Relaxed surfaces of TeLi2NH3 (C2/m)

Miller indices refer to the conventional cell with roughly a = 8.0 Å, b = 4.8 Å, c = 11.7 Å, beta = 113.0°. A slab's termination, or an adsorbate's site, needn't be the most stable one. Unless it was free, the lattice is the bulk crystal's, which may come from another functional.

A (001) slab (6 H, 4 Li, 2 N and 2 Te atoms), relaxed in r2SCAN+rVV10:
14
Lattice="4.6385 0 0 -2.2034 4.0818 0 0 0 25.4351" pbc="T T F"
H 4.338 0.179 7.166
N -2.147 4.048 8.088
H 0.986 0.367 8.183
H 2.581 3.04 8.183
Li 4.043 0.355 10.026
Te 1.79 1.699 10.835
Li -0.509 3.071 11.802
Li 1.813 1.686 13.633
Te -0.486 3.057 14.6
Li 4.103 0.32 15.409
H 2.521 0.308 17.252
N 3.452 0.708 17.347
H 3.362 1.717 17.252
H 3.808 0.495 18.269

A (001) slab (12 H, 8 Li, 4 N and 4 Te atoms), relaxed in r2SCAN+rVV10 with the first 16 atoms held:
28
Lattice="4.6385 0 0 -2.2034 4.0818 0 0 0 36.1003" pbc="T T F"
Li -0.522 3.079 11.796
Li 1.826 1.678 13.639
Te -0.475 3.051 14.586
Li 4.116 0.312 15.451
H 2.386 0.39 17.107
H 3.225 1.798 17.107
N 3.315 0.79 17.298
H 0.671 2.367 17.795
H 3.488 0.686 18.305
N 0.845 2.263 18.802
H 0.934 1.255 18.993
H 1.774 2.663 18.993
Li 0.044 2.741 20.65
Te 4.635 0.002 21.514
Li 2.334 1.375 22.461
Li -2.16 4.056 24.305
H 4.328 0.185 7.161
N -2.159 4.056 8.085
H 0.974 0.374 8.181
H 2.568 3.047 8.181
Li 4.035 0.36 10.026
Te 1.783 1.703 10.84
Te 2.377 1.349 25.261
Li 0.124 2.693 26.074
H 1.591 0.006 27.919
H 3.186 2.679 27.919
N -0.523 3.079 28.015
H -0.169 2.868 28.94
